Relaxed surfaces of SiCu2S3 (Cc)

Miller indices refer to the conventional cell with roughly a = 6.3 Å, b = 11.2 Å, c = 6.2 Å, beta = 107.5°. A slab's termination, or an adsorbate's site, needn't be the most stable one. Unless it was free, the lattice is the bulk crystal's, which may come from another functional.

A (110) slab (16 Cu, 24 S and 8 Si atoms), relaxed in r2SCAN with the first 18 atoms held:
48
Lattice="8.2369 0 0 0.1502 9.6311 0 0 0 24.6817" pbc="T T F"
Cu 5.239 4.232 10.537
Cu 1.196 9.047 10.537
S 4.331 2.152 10.76
S 0.288 6.968 10.76
Cu 6.021 0.757 11.418
Cu 1.978 5.573 11.418
S 1.049 3.502 11.647
S 5.243 8.317 11.647
Cu 2.689 2.065 12.341
Cu 6.883 6.881 12.341
S 1.755 0.014 12.636
S 5.949 4.829 12.636
Cu 7.64 3.436 13.223
Cu 3.596 8.252 13.223
S 6.866 1.283 13.52
S 2.822 6.099 13.52
Si 4.53 4.798 14.182
Si 0.486 9.613 14.182
S 4.744 1.444 7.162
S 0.865 6.413 7.223
Cu 5.881 3.068 7.918
S 1.88 2.783 8.249
S 6.072 7.634 8.235
Cu 6.282 0.278 8.318
Cu 2.223 5.046 8.338
Si 7.858 6.432 8.823
Si 3.541 1.449 8.918
S 2.93 9.027 9.041
S 7.061 4.307 9.168
Si 0.355 2.827 9.79
Si 4.513 7.679 9.772
S 7.713 0.906 9.881
S 3.676 5.733 9.877
S 7.99 7.53 14.215
S 3.805 2.725 14.272
Si 1.246 6.143 15.116
Si 5.355 1.338 15.183
Cu 1.843 2.52 15.208
S 0.413 4.204 15.193
Cu 6.053 7.448 15.205
S 4.566 9.048 15.201
S 5.367 5.491 16.028
S 0.925 0.681 16.053
Cu 2.637 8.693 16.196
Cu 6.79 3.741 16.252
Cu 3.501 6.084 16.835
S 5.928 1.903 17.044
S 1.575 6.9 17.064

A (110) slab (8 Cu, 12 S and 4 Si atoms), relaxed in r2SCAN with the first 10 atoms held:
24
Lattice="6.2879 0 0 -0.9914 6.3081 0 0 0 24.3867" pbc="T T F"
Cu 5.425 3.268 10.242
S 0.145 1.235 10.465
Cu 2.3 1.632 11.123
S 2.298 5.898 11.352
Cu 4.453 6.23 12.046
S 5.423 4.196 12.341
Cu 1.29 4.595 12.928
S 2.441 2.617 13.225
Si 4.535 3.088 13.887
S 5.585 1.137 14.023
S 0.946 1.33 6.996
S 3.4 6.065 7.97
Cu 2.891 1.452 8.059
Si 0.223 0.256 8.555
S 0.267 4.604 8.773
Si 2.316 4.914 9.448
S 3.274 3.025 9.613
Si 1.359 1.446 14.82
S 1.273 5.828 14.922
Cu 3.444 5.893 14.98
S 4.513 4.13 15.787
Cu 0.488 4.112 16.039
Cu 2.879 3.064 16.597
S 1.023 2.103 16.835

A (13-3) slab (24 Cu, 36 S and 12 Si atoms), relaxed in r2SCAN with the first 24 atoms held:
72
Lattice="10.9709 0 0 -3.6466 10.4499 0 0 0 23.5015" pbc="T T F"
S 6 4.536 10.717
Cu 0.501 0.675 10.792
S 2.355 4.66 10.801
Cu 7.818 5.898 10.812
Cu 4.217 5.976 10.845
S -1.181 9.94 10.842
S 2.351 9.872 10.792
Si 4.255 0.586 10.897
Cu 7.86 0.738 10.858
Si 0.619 5.834 10.912
S 6.006 9.708 10.878
S -1.228 4.602 10.961
S 0.559 7.157 12.541
S 0.557 2.043 12.616
Cu 6.031 3.296 12.616
S 7.886 7.281 12.625
Cu 2.377 8.518 12.636
S 4.212 1.879 12.701
S 7.996 2.11 12.665
Si 9.785 3.206 12.72
Cu 2.419 3.359 12.682
Si 6.15 8.454 12.736
Cu -1.223 8.596 12.668
S 4.303 7.223 12.784
S 2.294 9.616 6.584
S 2.254 4.712 6.839
S -1.298 4.7 6.86
S -1.292 10.084 6.855
S 5.898 4.325 7.193
S 6.053 9.854 7.46
Cu 4.422 0.344 7.628
Cu 7.181 0.603 7.558
Cu 7.767 5.464 7.731
Si 0.481 5.237 7.763
Cu 4.104 5.554 7.761
Si 0.674 0.188 7.905
Cu 2.471 9.013 8.703
Cu 9.694 3.527 8.806
Cu 2.211 3.561 8.811
Cu -1.534 8.902 8.804
S 0.516 1.997 8.934
S 7.848 2.103 8.993
Si 6.066 3.292 9.001
S 7.814 7.298 8.992
S 4.167 7.389 9.019
Si 6.003 8.4 9.05
S 0.44 6.977 9.074
S 4.213 2.004 9.168
S 6.12 9.733 14.412
S 2.553 9.996 14.438
S -1.218 4.447 14.513
S 6.058 4.688 14.451
S 2.493 4.825 14.471
Si 4.393 0.632 14.582
Cu 0.3 0.995 14.637
Si 4.333 5.912 14.649
Cu 7.905 6.046 14.58
Cu 0.674 6.322 14.642
S -1.1 9.811 14.587
Cu 8.102 0.999 14.674
Si 9.701 2.615 15.737
Cu 2.364 2.971 15.677
Si -0.948 7.936 15.698
Cu 6.134 2.922 15.783
Cu 6.347 7.978 15.803
Cu 2.532 8.249 15.767
S 4.225 1.838 16.253
S 4.368 7.084 16.376
S 8.272 7.208 16.524
S 0.543 2.081 16.608
S 7.96 2.069 16.71
S 0.753 7.296 16.674

A (021) slab (12 Cu, 18 S and 6 Si atoms), relaxed in r2SCAN with the first 12 atoms held:
36
Lattice="6.3082 0 0 -1.1777 8.1523 0 0 0 25.6762" pbc="T T F"
Cu 2.137 3.489 11.135
S 5.275 6.385 11.158
S 4.31 3.086 11.756
Si 0.062 8.143 11.957
S 2.079 7.714 12.346
Si 5.382 4.675 12.611
S 1.091 4.256 13.01
Cu 4.303 1.377 13.247
S 0.167 0.729 13.604
Cu 2.131 6.065 13.931
S 4.286 5.345 14.423
Cu 1.143 2.556 14.541
S 2.052 2.607 7.247
S 0.203 7.386 7.387
Cu 4.517 7.891 7.92
S 5.154 4.107 7.978
Si 2.135 0.862 8.471
Si 3.19 3.84 8.554
S 4.14 0.535 9.103
Cu -0.21 5.853 9.067
S 2.014 5.19 9.588
Cu 4.989 2.574 9.658
S 1.066 1.511 10.314
Cu 3.145 6.897 10.514
S 3.317 2.03 15.16
Cu 5.216 7.275 15.28
S 1.113 6.935 15.774
Si 4.386 3.732 16.05
S 0.129 3.41 16.405
Si 3.24 0.413 16.805
Cu 1.61 5.074 16.814
S 5.328 0.03 17.075
Cu 0.53 1.573 17.526
Cu 3.912 6.167 17.62
S 3.373 4.148 17.841
S 2.352 0.951 18.552
